Relaxed structures from a DFT study of the gas-phase abstraction Al(C2H5)3 + CH3 → Al(CH3CH)(C2H5)2 + CH4

They can include metastable forms and fragments. Learned potentials proposed many of the starting structures.

A free molecule (1 Al, 6 C and 14 H atoms, doublet), relaxed in ωB97X-D3(BJ):
21
pbc="F F F"
Al 0.03 -0.035 0.002
C -0.357 1.627 -0.962
H -1.349 1.527 -1.443
H -0.498 2.435 -0.219
C 0.697 2.039 -2
H 1.687 2.184 -1.536
H 0.442 2.979 -2.519
H 0.826 1.265 -2.776
C -1.198 -0.721 1.37
H -0.637 -0.842 2.317
H -1.492 -1.752 1.095
C -2.448 0.141 1.603
H -3.047 0.243 0.683
H -2.182 1.164 1.918
H -3.115 -0.273 2.379
C 1.64 -1.027 -0.385
H 2.355 -0.679 -1.146
C 2.063 -2.305 0.276
H 3.05 -2.198 0.766
H 2.186 -3.12 -0.463
H 1.348 -2.652 1.04

The reactants' complex (1 Al, 7 C and 18 H atoms, doublet), relaxed in ωB97X-D3(BJ):
26
pbc="F F F"
Al -0.279 -0.172 -0.095
C -1.105 1.324 -1.078
H -1.106 2.236 -0.453
H -2.177 1.072 -1.202
C -0.484 1.616 -2.451
H 0.578 1.906 -2.367
H -0.994 2.432 -2.992
H -0.512 0.727 -3.104
C 0.686 -1.563 -1.104
H 1.412 -1.098 -1.796
H -0.056 -2.05 -1.768
C 1.377 -2.627 -0.24
H 0.66 -3.132 0.429
H 2.151 -2.185 0.412
H 1.874 -3.413 -0.835
C -0.894 -0.571 1.735
H -1.623 -1.402 1.655
H -0.064 -0.989 2.335
C -1.542 0.611 2.468
H -1.911 0.347 3.475
H -2.399 1.015 1.904
H -0.835 1.449 2.6
C 1.739 1.072 0.592
H 1.232 1.729 1.304
H 1.982 1.459 -0.401
H 2.29 0.208 0.972
